Relaxed point defects in TaRhSi (Pnma)

Each is one defect in a periodic cell, named by the atoms that it adds and removes. Nearby atoms may have rearranged, and its site needn't be the most stable one. Unless it was free, the lattice is the bulk crystal's, which may come from another functional.

One interstitial He atom (HeRh8Si8Ta8), relaxed in r2SCAN with the lattice free:
25
Lattice="12.8624 0 -0.0942 19.2936 3.7576 -0.1413 19.2396 0 7.181" pbc="T T T"
Rh 27.905 2.862 0.128
Rh 21.538 2.862 0.287
Si 17.483 2.862 0.728
Si 23.894 2.862 0.78
Ta 12.945 0.96 1.123
Ta 19.376 1.006 1.076
Ta 22.606 0.949 2.179
Ta 16.174 1.017 2.226
Si 27.146 2.862 2.42
Si 33.593 2.862 2.452
Rh 31.152 2.862 2.933
Rh 24.715 2.862 2.961
Rh 26.614 1.085 3.849
Rh 20.182 0.881 3.896
Si 24.186 0.971 4.343
Si 17.755 0.995 4.39
Ta 28.689 2.862 4.639
Ta 35.273 2.862 4.589
He 33.034 2.862 4.816
Ta 38.32 2.862 5.748
Ta 31.706 2.862 5.913
Si 33.78 0.939 6.124
Si 27.348 1.028 6.171
Rh 23.326 0.973 6.639
Rh 29.758 0.993 6.592
